Relaxed structures from a DFT study of an N dangling bond (backed by two Si) near the interface of Si2N2O on Si(001)

They can include metastable forms and reference structures, such as a clean host or a free molecule. Learned potentials proposed many of the starting structures, and made any amorphous part.

A reaction's end (H9N50O25Si161, net moment 1 μB), relaxed in r2SCAN:
245
Lattice="11.5491 0 0 0 11.5491 0 -0.0578 0.2343 28.0609" pbc="T T T"
O 7.361 7.479 0.096
N 11.338 0.224 0.171
N 3.511 3.328 0.366
Si 9.504 3.933 0.715
Si 6.554 11.489 0.67
Si 5.898 7.637 0.844
Si 1.391 0.327 0.887
Si 5.106 3.704 0.924
Si 1.364 7.748 0.902
Si 9.715 0.102 0.982
Si 10.479 7.814 0.997
Si 2.084 4.024 1.133
Si 1.908 9.796 2.034
Si 5.825 1.814 2.112
Si 9.627 5.88 2.09
Si 5.972 9.645 2.096
Si 9.542 2.075 2.246
Si 5.59 5.721 2.184
Si 9.769 9.68 2.259
Si 1.685 2.086 2.41
Si 1.927 5.974 2.374
Si 7.646 5.82 3.447
Si 3.908 9.757 3.373
Si 3.818 1.916 3.484
Si 7.641 1.992 3.588
Si 11.479 5.777 3.605
Si 7.793 9.623 3.567
Si 0.108 9.747 3.617
Si 11.373 2.042 3.74
Si 3.835 5.931 3.691
Si 3.841 0.044 4.886
Si 3.843 3.882 4.873
Si 7.679 3.942 4.898
Si 7.692 7.708 4.915
Si -0.005 7.767 4.923
Si 3.875 7.899 4.917
Si 7.71 11.585 4.912
Si 11.526 0.076 5.015
Si 11.487 3.948 5.055
Si 1.94 0.073 6.297
Si 5.769 0.063 6.257
Si 1.94 3.895 6.275
Si 5.754 3.936 6.252
Si 9.55 3.935 6.338
Si 1.936 7.788 6.275
Si 5.779 7.806 6.3
Si 9.613 7.753 6.298
Si 9.59 11.597 6.334
Si 5.772 2.009 7.614
Si 1.95 5.831 7.617
Si 5.747 5.844 7.639
Si 1.934 1.996 7.656
Si 9.591 1.995 7.669
Si 9.598 5.843 7.69
Si 1.911 9.7 7.659
Si 5.774 9.726 7.666
Si 9.588 9.678 7.686
Si -0.009 2.002 8.997
Si 3.861 2.023 8.998
Si 7.668 2.007 9.018
Si 0.02 5.801 8.983
Si 3.837 5.819 9.017
Si 7.662 5.833 9.029
Si -0.009 9.693 9.021
Si 3.843 9.718 9.022
Si 7.671 9.723 9.057
Si 0.016 7.725 10.321
Si 3.839 7.758 10.335
Si -0.007 0.095 10.363
Si 3.849 0.125 10.37
Si 7.673 0.118 10.412
Si 0.006 3.901 10.397
Si 3.829 3.906 10.418
Si 7.674 3.904 10.416
Si 7.658 7.766 10.361
Si 9.627 7.727 11.64
Si 9.629 0.107 11.732
Si 1.923 0.168 11.723
Si 5.737 7.723 11.713
Si 1.928 7.76 11.693
Si 5.742 0.129 11.779
Si 1.905 3.901 11.813
Si 5.746 3.882 11.794
Si 9.627 3.895 11.765
Si 1.916 9.745 12.949
Si 9.638 9.655 12.95
Si 5.71 9.676 12.993
Si 5.761 5.814 13.119
Si 1.933 5.872 13.113
Si 9.587 5.859 13.063
Si 9.669 1.985 13.18
Si 1.899 2.001 13.259
Si 5.731 2.012 13.256
Si 7.687 9.538 14.218
Si 3.779 9.699 14.339
Si 0.017 9.828 14.286
Si 11.508 5.994 14.395
Si 7.746 1.944 14.53
Si 3.86 5.8 14.509
Si 7.691 5.771 14.476
Si -0.019 2.05 14.698
Si 3.796 1.99 14.709
Si 7.664 11.375 15.589
Si 7.606 7.741 15.742
Si 3.786 7.803 15.713
Si -0.015 7.998 15.673
Si 7.83 3.888 15.913
Si 0.006 4.199 15.86
Si 3.813 11.445 15.905
Si 11.453 11.503 15.937
Si 3.812 4.003 16.085
Si 9.566 8.222 16.917
Si 5.856 10.69 16.902
Si 1.87 7.866 17.093
Si 5.653 8.171 17.068
Si 5.898 3.658 17.229
Si 9.379 11.129 17.168
Si 9.744 4.434 17.341
Si 1.807 4.651 17.345
Si 1.843 11.105 17.269
O 9.296 1.017 17.994
N 1.694 6.311 18.033
N 1.939 9.446 17.974
N 9.113 9.6 18.023
N 6.096 2.187 18.254
H 10.101 3.353 18.283
O 5.305 7.247 18.408
O 1.502 3.496 18.485
Si 9.773 6.6 18.502
N 1.946 0.657 18.605
N 6.302 4.689 18.607
Si 6.17 0.491 18.738
N 8.264 7.181 19.105
Si 1.736 2.201 19.429
Si 5.485 5.964 19.424
Si 8.86 1.464 19.487
Si 6.65 3.267 19.5
Si 8.314 8.879 19.491
N 11.034 7.078 19.649
N 4.873 11.207 19.594
Si 3.34 0.343 19.719
Si 1.122 6.572 19.703
Si 1.7 9.457 19.693
N 7.515 0.481 19.871
H 7.871 6.713 19.921
O 6.811 9.417 19.851
N 3.381 2.05 19.966
N 8.253 3.026 19.956
N 4.082 5.119 19.971
O 0.124 9.683 19.999
N 2.127 7.911 20.344
O 10.139 1.17 20.434
N 2.553 10.632 20.617
Si 4.121 3.414 20.665
Si 10.862 8.462 20.717
O 5.716 3.126 20.833
N 1.338 5.312 20.782
O 6.243 6.431 20.808
Si 5.536 9.984 20.759
N 0.813 2.487 20.933
N 9.273 8.904 20.905
Si 3.002 5.474 21.246
N 4.742 8.571 21.41
Si 7.501 0.331 21.596
Si 10.849 2.066 21.592
Si 8.437 3.273 21.68
O 10.052 3.498 21.776
Si 1.344 3.9 21.783
Si 3.111 8.13 21.821
N 3.06 3.878 21.88
N 6.018 11.154 21.969
H 7.698 4.45 22.111
Si 5.99 7.463 22.112
O -0.016 8.225 22.182
Si 2.439 10.779 22.294
N 8.695 10.971 22.362
N 8.043 1.777 22.479
N 3.049 6.58 22.522
Si 8.611 9.258 22.487
N 7.215 8.41 22.635
O 1.081 11.445 22.812
O 3.615 11.735 22.761
N 2.6 9.257 23.002
Si 5.15 0.351 23.212
N 10.75 1.425 23.214
Si 9.132 0.71 23.405
N 5.148 2.071 23.355
H 6.026 2.568 23.428
N 0.798 4.247 23.422
N 5.394 6.319 23.437
Si 11.084 8.092 23.739
Si 0.811 1.087 23.882
O 7.956 6.029 23.872
N 10.538 6.502 23.919
N 9.729 9.133 23.922
N 2.19 2.134 23.971
Si 3.796 5.977 23.984
H 5.686 8.89 24.117
Si 3.861 2.622 24.292
Si 11.315 5.102 24.395
N 3.476 4.328 24.462
H 5.021 8.885 24.454
Si 6.527 5.944 24.597
Si 1.875 3.693 24.682
Si 2.161 9.374 24.652
Si 9.219 5.961 24.82
N 5.473 11.424 24.807
N 0.86 8.218 24.853
H 1.719 10.709 24.896
N 8.53 11.587 24.922
N 9.883 4.364 25.023
H 5.619 10.455 25.043
O 6.547 4.439 25.222
Si 9.187 10.031 25.274
O 0.553 0.718 25.448
N 3.226 6.834 25.389
N 0.713 5.506 25.834
Si 1.521 6.981 25.85
O 6.442 7.036 25.811
O 3.333 9.364 25.837
N 4.133 2.081 25.966
Si 5.432 0.995 26.078
O 8.053 9.206 26.123
N 6.875 1.972 26.194
O 8.95 6.722 26.234
O 10.39 10.493 26.302
Si 8.267 0.994 26.375
N 9.799 1.757 26.361
N 1.629 3.221 26.352
Si 9.77 3.453 26.45
Si 10.97 0.474 26.539
Si 6.885 3.642 26.606
Si 7.695 7.704 26.584
Si 3.531 7.97 26.657
Si 2.949 2.426 27.14
Si 0.809 4.426 27.247
N 8.38 3.917 27.373
N 1.981 7.617 27.403
O 5.457 11.664 27.466
O 5.797 4.257 27.597
H 10.017 8.192 27.65
N 10.798 4.015 27.702
O 4.706 8.049 27.735
O 2.428 1.006 27.802
N 8.153 0.288 28.021

A reaction's end (H9N50O25Si161, net moment 1 μB), relaxed in r2SCAN:
245
Lattice="11.5491 0 0 0 11.5491 0 -0.0578 0.2343 28.0609" pbc="T T T"
O 7.35 7.476 0.094
N 11.328 0.221 0.171
N 3.501 3.324 0.364
Si 9.494 3.93 0.714
Si 6.545 11.486 0.669
Si 5.888 7.634 0.843
Si 1.382 0.323 0.886
Si 5.096 3.701 0.923
Si 1.355 7.744 0.901
Si 9.705 0.099 0.981
Si 10.469 7.81 0.996
Si 2.075 4.02 1.132
Si 1.898 9.792 2.033
Si 5.816 1.811 2.111
Si 9.618 5.876 2.09
Si 5.962 9.642 2.095
Si 9.533 2.071 2.246
Si 5.58 5.718 2.184
Si 9.759 9.677 2.258
Si 1.675 2.083 2.409
Si 1.917 5.97 2.373
Si 7.637 5.816 3.446
Si 3.899 9.753 3.372
Si 3.809 1.912 3.484
Si 7.631 1.989 3.587
Si 11.47 5.774 3.604
Si 7.784 9.619 3.567
Si 0.098 9.744 3.615
Si 11.364 2.039 3.74
Si 3.825 5.927 3.691
Si 3.831 0.041 4.885
Si 3.833 3.878 4.872
Si 7.67 3.938 4.898
Si 7.682 7.704 4.914
Si 11.535 7.763 4.922
Si 3.865 7.896 4.917
Si 7.7 11.581 4.911
Si 11.516 0.073 5.014
Si 11.477 3.944 5.054
Si 1.93 0.07 6.296
Si 5.76 0.06 6.256
Si 1.93 3.892 6.275
Si 5.745 3.933 6.252
Si 9.54 3.932 6.337
Si 9.603 7.749 6.297
Si 1.926 7.785 6.274
Si 5.769 7.802 6.299
Si 9.58 11.593 6.333
Si 5.762 2.006 7.614
Si 1.94 5.827 7.616
Si 5.737 5.841 7.638
Si 1.925 1.992 7.656
Si 9.582 1.992 7.668
Si 9.588 5.84 7.69
Si 1.902 9.697 7.659
Si 5.765 9.723 7.665
Si 9.578 9.675 7.686
Si -0.018 1.999 8.996
Si 3.851 2.02 8.998
Si 7.659 2.003 9.017
Si 0.011 5.798 8.982
Si 3.827 5.816 9.016
Si 7.652 5.83 9.028
Si -0.018 9.69 9.02
Si 3.834 9.714 9.021
Si 7.661 9.719 9.056
Si 0.006 7.721 10.321
Si 3.83 7.755 10.334
Si -0.016 0.091 10.363
Si 3.839 0.122 10.37
Si 7.663 0.114 10.412
Si -0.004 3.897 10.396
Si 3.819 3.902 10.417
Si 7.664 3.901 10.415
Si 7.649 7.763 10.36
Si 9.618 7.723 11.64
Si 9.619 0.104 11.731
Si 1.914 0.165 11.722
Si 5.727 7.72 11.713
Si 1.919 7.757 11.692
Si 5.732 0.125 11.778
Si 1.895 3.898 11.813
Si 5.737 3.879 11.793
Si 9.617 3.891 11.764
Si 1.906 9.741 12.948
Si 9.629 9.652 12.949
Si 5.701 9.672 12.992
Si 5.752 5.811 13.118
Si 1.923 5.869 13.112
Si 9.578 5.856 13.062
Si 9.659 1.981 13.179
Si 1.889 1.998 13.259
Si 5.721 2.008 13.256
Si 7.678 9.534 14.217
Si 3.77 9.695 14.338
Si 0.007 9.825 14.285
Si 11.499 5.991 14.394
Si 7.737 1.941 14.53
Si 3.85 5.797 14.509
Si 7.682 5.768 14.475
Si -0.028 2.046 14.697
Si 3.786 1.987 14.708
Si 7.654 11.371 15.589
Si 7.597 7.738 15.741
Si 3.776 7.799 15.713
Si -0.025 7.995 15.671
Si 7.82 3.884 15.913
Si -0.004 4.196 15.859
Si 3.803 11.442 15.904
Si 11.444 11.499 15.936
Si 3.802 4 16.085
Si 9.557 8.218 16.916
Si 5.846 10.687 16.901
Si 1.859 7.863 17.092
Si 5.644 8.167 17.067
Si 5.888 3.654 17.228
Si 9.37 11.125 17.167
Si 9.734 4.431 17.341
Si 1.797 4.648 17.345
Si 1.833 11.102 17.268
O 9.286 1.013 17.993
N 1.683 6.308 18.033
N 1.929 9.442 17.974
N 9.103 9.596 18.023
N 6.085 2.183 18.254
H 10.091 3.351 18.283
O 5.294 7.243 18.407
O 1.492 3.493 18.484
Si 9.762 6.596 18.502
N 1.936 0.653 18.605
N 6.291 4.685 18.606
Si 6.159 0.487 18.738
N 8.253 7.177 19.104
Si 1.726 2.198 19.428
Si 5.474 5.96 19.423
Si 8.85 1.46 19.486
Si 6.64 3.263 19.499
Si 8.304 8.876 19.491
N 11.024 7.074 19.649
N 4.862 11.203 19.593
Si 3.33 0.339 19.719
Si 1.111 6.568 19.703
Si 1.689 9.453 19.692
N 7.505 0.478 19.871
H 7.859 6.709 19.92
O 6.801 9.413 19.852
N 3.371 2.047 19.965
N 8.242 3.022 19.954
N 4.072 5.115 19.97
O 0.113 9.679 19.998
N 2.117 7.908 20.343
O 10.128 1.167 20.433
N 2.542 10.628 20.616
Si 4.111 3.41 20.665
Si 10.852 8.458 20.717
O 5.706 3.122 20.832
N 1.327 5.309 20.781
O 6.233 6.428 20.807
Si 5.526 9.98 20.759
N 0.803 2.483 20.932
N 9.262 8.9 20.904
Si 2.992 5.471 21.245
N 4.732 8.568 21.41
Si 7.491 0.327 21.595
Si 10.839 2.062 21.591
Si 8.427 3.27 21.679
O 10.042 3.495 21.774
Si 1.334 3.896 21.782
Si 3.1 8.127 21.82
N 3.05 3.875 21.879
N 6.008 11.15 21.969
H 7.688 4.446 22.11
Si 5.98 7.46 22.111
O -0.026 8.222 22.181
Si 2.429 10.775 22.294
N 8.686 10.967 22.361
N 8.033 1.774 22.478
N 3.039 6.576 22.521
Si 8.6 9.255 22.487
N 7.204 8.408 22.635
O 1.071 11.442 22.812
O 3.605 11.732 22.758
N 2.59 9.254 23.001
Si 5.139 0.347 23.211
N 10.739 1.422 23.213
Si 9.121 0.707 23.404
N 5.137 2.067 23.354
H 6.016 2.566 23.426
N 0.787 4.244 23.421
N 5.384 6.315 23.435
Si 11.074 8.089 23.739
Si 0.801 1.085 23.881
O 7.946 6.027 23.871
N 10.528 6.499 23.919
N 9.719 9.129 23.921
N 2.179 2.131 23.97
Si 3.786 5.974 23.983
H 5.677 8.88 24.118
Si 3.85 2.619 24.291
Si 11.304 5.098 24.394
H 5.008 8.889 24.447
N 3.466 4.325 24.461
Si 6.517 5.942 24.595
Si 1.865 3.69 24.682
Si 2.151 9.37 24.652
Si 9.209 5.957 24.819
N 5.463 11.421 24.806
N 0.85 8.214 24.852
H 1.707 10.704 24.896
N 8.52 11.584 24.922
N 9.872 4.361 25.022
H 5.611 10.453 25.041
O 6.539 4.438 25.222
Si 9.177 10.028 25.274
O 0.543 0.715 25.447
N 3.217 6.83 25.387
N 0.705 5.501 25.831
Si 1.512 6.976 25.848
O 6.43 7.036 25.808
O 3.322 9.361 25.837
N 4.123 2.078 25.965
Si 5.422 0.992 26.077
O 8.043 9.203 26.122
N 6.865 1.969 26.192
O 8.938 6.719 26.233
O 10.38 10.49 26.301
Si 8.257 0.991 26.374
N 9.79 1.754 26.36
N 1.619 3.217 26.352
Si 9.76 3.45 26.449
Si 10.961 0.471 26.538
Si 6.875 3.639 26.606
Si 7.684 7.702 26.583
Si 3.522 7.966 26.656
Si 2.939 2.422 27.139
Si 0.8 4.421 27.247
N 8.37 3.914 27.373
N 1.971 7.612 27.402
O 5.447 11.662 27.465
O 5.787 4.255 27.596
H 10.008 8.189 27.648
N 10.788 4.013 27.701
O 4.696 8.046 27.734
O 2.419 1.002 27.802
N 8.143 0.285 28.02

A reaction's end (H9N50O25Si161, net moment 1 μB), relaxed in r2SCAN:
245
Lattice="11.5491 0 0 0 11.5491 0 -0.0578 0.2343 28.0609" pbc="T T T"
O 7.348 7.475 0.097
N 11.323 0.222 0.168
N 3.498 3.327 0.361
Si 9.49 3.911 0.72
Si 6.535 11.479 0.675
Si 1.379 0.324 0.892
Si 5.097 3.697 0.922
Si 5.885 7.63 0.86
Si 1.353 7.753 0.912
Si 9.698 0.092 0.985
Si 10.468 7.802 0.994
Si 2.071 4.016 1.141
Si 1.894 9.798 2.036
Si 5.813 1.807 2.104
Si 9.615 5.866 2.082
Si 5.958 9.64 2.098
Si 9.524 2.058 2.247
Si 5.578 5.709 2.183
Si 9.753 9.67 2.253
Si 1.668 2.078 2.41
Si 1.914 5.971 2.37
Si 7.636 5.811 3.445
Si 3.894 9.751 3.376
Si 3.804 1.913 3.482
Si 7.623 1.986 3.589
Si 11.466 5.769 3.601
Si 7.782 9.614 3.57
Si 0.09 9.742 3.615
Si 11.356 2.037 3.741
Si 3.821 5.925 3.69
Si 3.825 0.041 4.882
Si 3.83 3.876 4.867
Si 7.667 3.934 4.894
Si 7.678 7.7 4.913
Si 11.53 7.761 4.918
Si 3.862 7.892 4.914
Si 7.695 11.578 4.909
Si 11.509 0.07 5.011
Si 11.471 3.941 5.049
Si 5.739 3.933 6.248
Si 1.923 0.068 6.293
Si 5.753 0.057 6.254
Si 1.925 3.89 6.268
Si 9.536 3.932 6.336
Si 9.6 7.745 6.297
Si 1.921 7.781 6.272
Si 5.765 7.799 6.299
Si 9.575 11.591 6.333
Si 1.92 1.993 7.649
Si 5.758 2.005 7.607
Si 1.937 5.822 7.61
Si 5.732 5.837 7.636
Si 9.577 1.991 7.665
Si 9.584 5.836 7.689
Si 1.896 9.695 7.654
Si 5.759 9.721 7.663
Si 9.573 9.672 7.684
Si 3.845 2.019 8.992
Si 7.654 2.002 9.013
Si 11.527 1.997 8.994
Si 0.008 5.797 8.98
Si 3.82 5.814 9.013
Si 7.647 5.83 9.027
Si 3.827 9.711 9.019
Si 11.527 9.687 9.019
Si 7.655 9.717 9.054
Si 0.003 7.718 10.32
Si 3.823 7.751 10.331
Si -0.02 0.09 10.361
Si 3.835 0.123 10.365
Si 7.658 0.115 10.407
Si -0.007 3.895 10.396
Si 3.816 3.901 10.415
Si 7.66 3.898 10.412
Si 7.642 7.761 10.358
Si 9.612 7.725 11.635
Si 9.613 0.103 11.726
Si 1.911 0.161 11.721
Si 5.718 7.721 11.708
Si 1.915 7.756 11.693
Si 5.725 0.125 11.772
Si 1.893 3.895 11.814
Si 5.733 3.878 11.791
Si 9.611 3.89 11.762
Si 9.625 9.652 12.946
Si 1.905 9.74 12.952
Si 5.694 9.673 12.986
Si 5.747 5.811 13.116
Si 1.921 5.869 13.114
Si 9.575 5.856 13.058
Si 9.656 1.979 13.177
Si 1.889 1.994 13.26
Si 5.72 2.008 13.255
Si 7.667 9.539 14.204
Si 3.771 9.696 14.338
Si 0 9.823 14.278
Si 11.492 5.989 14.389
Si 7.734 1.936 14.527
Si 3.85 5.798 14.509
Si 7.678 5.773 14.47
Si 3.788 1.984 14.707
Si 11.516 2.037 14.691
Si 7.66 11.365 15.591
Si 7.599 7.746 15.732
Si 3.777 7.802 15.718
Si -0.02 7.995 15.666
Si 0.001 4.187 15.849
Si 7.822 3.885 15.904
Si 3.797 11.441 15.909
Si 11.439 11.491 15.94
Si 3.806 4.001 16.086
Si 9.558 8.218 16.906
Si 5.847 10.69 16.893
Si 1.856 7.865 17.081
Si 5.65 8.174 17.06
Si 5.896 3.668 17.224
Si 9.366 11.118 17.164
Si 9.738 4.415 17.323
Si 1.799 4.642 17.327
Si 1.828 11.104 17.257
O 9.287 1.007 17.999
N 1.69 6.302 18.029
N 1.91 9.444 17.979
N 9.102 9.588 18.048
N 6.085 2.192 18.26
H 10.081 3.346 18.285
O 5.315 7.265 18.429
O 1.492 3.504 18.491
Si 9.77 6.579 18.463
N 1.931 0.658 18.604
N 6.306 4.692 18.621
Si 6.157 0.494 18.722
N 8.26 7.153 19.09
Si 1.726 2.204 19.419
Si 5.498 5.975 19.42
Si 8.851 1.458 19.483
Si 6.642 3.263 19.502
Si 8.3 8.849 19.474
N 11.022 7.045 19.642
N 4.859 11.211 19.602
Si 3.317 0.342 19.71
Si 1.116 6.554 19.682
Si 1.661 9.454 19.684
N 7.499 0.476 19.872
H 7.913 6.673 19.916
O 6.815 9.383 19.929
N 3.372 2.05 19.965
N 8.242 3.016 19.965
N 4.105 5.135 19.997
O 0.083 9.657 20.026
N 2.107 7.909 20.341
O 10.124 1.167 20.443
N 2.525 10.626 20.607
Si 4.117 3.411 20.664
Si 10.849 8.403 20.716
Si 5.51 10.008 20.746
O 5.71 3.119 20.842
N 1.337 5.311 20.784
O 6.268 6.47 20.825
N 0.806 2.486 20.936
N 9.233 8.796 20.934
Si 2.997 5.471 21.245
N 4.725 8.585 21.43
Si 7.491 0.335 21.59
Si 10.844 2.067 21.59
Si 8.429 3.266 21.681
O 10.041 3.495 21.784
Si 1.339 3.898 21.784
Si 3.071 8.129 21.812
N 3.057 3.876 21.879
N 6.024 11.131 21.988
H 7.688 4.44 22.121
Si 5.909 7.446 22.104
O -0.027 8.191 22.185
Si 2.416 10.778 22.281
N 8.711 10.978 22.338
N 8.032 1.771 22.487
N 3.05 6.581 22.52
Si 8.687 9.293 22.475
N 7.182 8.459 22.732
O 3.608 11.723 22.73
O 1.067 11.435 22.829
N 2.574 9.257 22.993
Si 5.131 0.325 23.218
N 10.745 1.425 23.215
Si 9.131 0.718 23.409
N 5.158 2.039 23.378
H 6.038 2.535 23.427
N 0.799 4.252 23.431
N 5.382 6.359 23.455
H 6.8 8.785 23.623
Si 11.088 8.067 23.744
Si 0.806 1.088 23.888
O 7.942 6.049 23.865
N 10.523 6.49 23.931
N 9.729 9.124 23.912
N 2.193 2.125 23.963
Si 3.771 5.974 23.993
H 4.968 8.763 24.152
Si 3.865 2.608 24.302
Si 11.308 5.092 24.413
N 3.485 4.318 24.451
Si 6.522 5.947 24.61
Si 2.161 9.365 24.649
Si 1.879 3.68 24.677
Si 9.204 5.936 24.823
N 5.416 11.369 24.815
N 0.859 8.21 24.852
H 1.728 10.698 24.926
N 8.515 11.567 24.906
N 9.866 4.346 25.015
H 5.329 10.405 25.107
O 6.543 4.448 25.222
Si 9.198 10.032 25.278
N 3.208 6.808 25.401
O 0.554 0.719 25.451
O 6.43 7.086 25.778
O 3.382 9.332 25.789
N 0.678 5.516 25.857
Si 1.505 6.976 25.871
N 4.121 2.073 25.971
Si 5.41 0.973 26.078
O 8.062 9.184 26.097
N 6.856 1.95 26.157
O 8.917 6.684 26.239
N 9.784 1.737 26.332
N 1.624 3.229 26.342
O 10.404 10.486 26.283
Si 8.25 0.976 26.372
Si 9.754 3.432 26.448
Si 10.969 0.474 26.544
Si 6.869 3.618 26.604
Si 7.692 7.697 26.599
Si 3.529 7.955 26.66
Si 2.936 2.426 27.148
Si 0.792 4.415 27.258
N 8.363 3.886 27.367
N 1.975 7.643 27.4
O 5.44 11.647 27.461
O 5.775 4.239 27.579
H 10.01 8.183 27.642
N 10.781 3.987 27.695
O 4.708 8.035 27.726
O 2.406 1.004 27.791
N 8.136 0.277 28.006

A reaction's end (H9N50O25Si161, net moment 1 μB), relaxed in HSE06:
245
Lattice="11.5491 0 0 0 11.5491 0 -0.0578 0.2343 28.0609" pbc="T T T"
O 7.346 7.494 0.088
N 11.341 0.22 0.167
N 3.518 3.318 0.376
Si 9.518 3.932 0.725
Si 6.564 11.503 0.67
Si 5.888 7.641 0.839
Si 1.391 0.323 0.886
Si 5.107 3.697 0.943
Si 1.361 7.74 0.902
Si 9.721 0.106 0.975
Si 10.478 7.811 1.017
Si 2.093 4.017 1.136
Si 1.902 9.792 2.035
Si 5.831 1.812 2.13
Si 9.63 5.875 2.106
Si 5.971 9.652 2.091
Si 5.589 5.724 2.19
Si 9.551 2.072 2.251
Si 9.77 9.687 2.263
Si 1.688 2.081 2.411
Si 1.929 5.97 2.375
Si 3.907 9.759 3.371
Si 3.82 1.913 3.49
Si 7.646 5.819 3.454
Si 7.65 1.994 3.597
Si 11.484 5.775 3.611
Si 7.792 9.624 3.567
Si 0.108 9.747 3.62
Si 11.379 2.041 3.747
Si 3.835 5.933 3.697
Si 3.84 0.042 4.89
Si 3.844 3.881 4.874
Si 7.681 3.943 4.905
Si 7.692 7.71 4.916
Si -0.004 7.766 4.925
Si 3.874 7.903 4.919
Si 7.712 11.583 4.915
Si 11.529 0.075 5.019
Si 11.491 3.947 5.061
Si 1.941 0.072 6.302
Si 5.77 0.063 6.258
Si 1.944 3.895 6.279
Si 5.755 3.936 6.255
Si 9.552 3.936 6.343
Si 1.936 7.79 6.277
Si 5.779 7.807 6.301
Si 9.613 7.753 6.299
Si 9.592 11.595 6.337
Si 5.771 2.009 7.616
Si 1.951 5.832 7.618
Si 5.747 5.845 7.64
Si 1.935 1.996 7.66
Si 9.591 1.995 7.671
Si 9.598 5.845 7.693
Si 1.911 9.7 7.662
Si 5.775 9.726 7.667
Si 9.588 9.678 7.688
Si -0.009 2.002 8.998
Si 3.861 2.024 9.001
Si 7.668 2.007 9.019
Si 0.021 5.801 8.983
Si 3.837 5.82 9.018
Si 7.661 5.833 9.03
Si -0.009 9.693 9.023
Si 3.843 9.719 9.023
Si 7.671 9.723 9.057
Si 0.016 7.725 10.321
Si 3.838 7.76 10.334
Si -0.008 0.095 10.364
Si 3.848 0.125 10.371
Si 7.671 0.118 10.413
Si 0.005 3.901 10.397
Si 3.827 3.906 10.419
Si 7.673 3.904 10.417
Si 7.658 7.768 10.361
Si 9.627 7.726 11.639
Si 9.628 0.107 11.732
Si 1.922 0.169 11.722
Si 5.735 7.726 11.712
Si 1.928 7.759 11.692
Si 5.74 0.131 11.779
Si 1.903 3.901 11.814
Si 5.744 3.884 11.793
Si 9.626 3.894 11.765
Si 1.915 9.744 12.946
Si 9.639 9.654 12.948
Si 5.708 9.678 12.993
Si 5.757 5.818 13.114
Si 1.931 5.872 13.112
Si 9.585 5.859 13.062
Si 9.667 1.985 13.179
Si 1.896 2 13.259
Si 5.727 2.013 13.255
Si 7.688 9.54 14.214
Si 3.777 9.697 14.339
Si 0.017 9.829 14.284
Si 11.507 5.996 14.394
Si 7.743 1.947 14.527
Si 3.857 5.801 14.507
Si 7.686 5.776 14.469
Si -0.021 2.048 14.697
Si 3.792 1.987 14.707
Si 7.659 11.375 15.586
Si 7.603 7.746 15.736
Si 3.78 7.802 15.714
Si -0.019 8.001 15.672
Si 7.821 3.895 15.905
Si 0.002 4.199 15.858
Si 3.809 11.44 15.905
Si 11.452 11.5 15.938
Si 3.809 4.002 16.079
Si 9.56 8.229 16.915
Si 5.854 10.684 16.901
Si 1.864 7.863 17.097
Si 5.653 8.167 17.063
Si 5.894 3.652 17.23
Si 9.374 11.129 17.165
Si 9.732 4.447 17.326
Si 1.804 4.649 17.344
Si 1.843 11.098 17.277
O 9.294 1.009 17.997
N 1.69 6.308 18.031
N 1.935 9.442 17.978
N 9.111 9.603 18.017
N 6.093 2.182 18.25
H 10.066 3.363 18.269
O 5.312 7.232 18.394
O 1.508 3.484 18.473
Si 9.772 6.608 18.496
N 1.953 0.65 18.611
N 6.296 4.678 18.606
Si 6.167 0.487 18.739
N 8.265 7.188 19.099
Si 1.74 2.199 19.43
Si 5.485 5.958 19.42
Si 8.855 1.46 19.487
Si 6.646 3.257 19.499
Si 8.316 8.885 19.487
N 11.034 7.074 19.643
N 4.873 11.204 19.593
Si 3.341 0.338 19.722
Si 1.121 6.568 19.701
Si 1.702 9.451 19.698
O 6.815 9.426 19.847
N 7.51 0.484 19.872
N 8.251 3.022 19.95
H 7.863 6.721 19.909
N 3.38 2.046 19.969
N 4.083 5.112 19.969
O 0.13 9.674 20.009
N 2.129 7.904 20.341
O 10.135 1.172 20.431
N 2.562 10.623 20.622
Si 4.12 3.414 20.662
Si 10.862 8.453 20.715
O 5.713 3.12 20.829
N 1.343 5.308 20.778
O 6.237 6.434 20.802
Si 5.542 9.988 20.761
N 0.812 2.488 20.928
N 9.276 8.908 20.898
Si 3.003 5.474 21.24
N 4.744 8.576 21.407
Si 7.501 0.332 21.595
Si 10.848 2.065 21.587
Si 8.439 3.265 21.671
O 10.05 3.494 21.768
Si 1.347 3.896 21.784
Si 3.115 8.131 21.814
N 3.062 3.879 21.877
N 6.017 11.162 21.969
H 7.7 4.441 22.107
Si 5.987 7.465 22.107
O -0.03 8.202 22.18
Si 2.444 10.774 22.3
N 8.692 10.97 22.362
N 8.049 1.773 22.473
N 3.063 6.58 22.512
Si 8.61 9.258 22.48
N 7.214 8.411 22.621
O 1.093 11.454 22.812
O 3.62 11.721 22.781
N 2.592 9.248 22.998
Si 5.153 0.353 23.219
N 10.753 1.421 23.204
Si 9.137 0.709 23.398
N 5.142 2.071 23.361
H 6.017 2.572 23.421
N 0.793 4.247 23.419
N 5.396 6.326 23.439
Si 11.076 8.085 23.737
Si 0.814 1.095 23.878
O 7.956 6.025 23.879
N 10.532 6.499 23.938
N 9.728 9.134 23.915
N 2.184 2.148 23.973
Si 3.798 5.979 23.978
H 5.686 8.902 24.1
Si 3.852 2.624 24.293
Si 11.31 5.096 24.395
H 5.017 8.919 24.43
N 3.474 4.333 24.459
Si 6.529 5.962 24.603
Si 2.151 9.358 24.648
Si 1.873 3.709 24.69
Si 9.214 5.956 24.834
N 0.854 8.201 24.847
N 5.491 11.434 24.812
H 1.687 10.687 24.888
N 8.545 11.598 24.921
N 9.883 4.366 25.036
H 5.623 10.465 25.05
O 6.551 4.471 25.257
Si 9.195 10.039 25.267
O 0.553 0.716 25.44
N 3.222 6.836 25.382
N 0.738 5.479 25.819
Si 1.522 6.97 25.842
O 6.442 7.071 25.797
O 3.32 9.358 25.834
N 4.136 2.086 25.965
Si 5.444 1.012 26.075
O 8.07 9.213 26.123
N 6.888 1.985 26.191
O 8.936 6.722 26.241
O 10.394 10.497 26.295
Si 8.276 1.001 26.376
N 9.809 1.76 26.366
N 1.639 3.214 26.357
Si 10.974 0.475 26.534
Si 9.778 3.455 26.462
Si 6.897 3.65 26.622
Si 7.694 7.719 26.581
Si 3.519 7.967 26.655
Si 2.955 2.422 27.145
Si 0.821 4.416 27.248
N 8.394 3.915 27.389
N 1.97 7.607 27.398
O 5.469 11.691 27.468
O 5.817 4.243 27.63
N 10.808 4.021 27.708
O 4.687 8.039 27.74
H 10.011 8.176 27.671
O 2.431 1.006 27.809
N 8.159 0.298 28.021
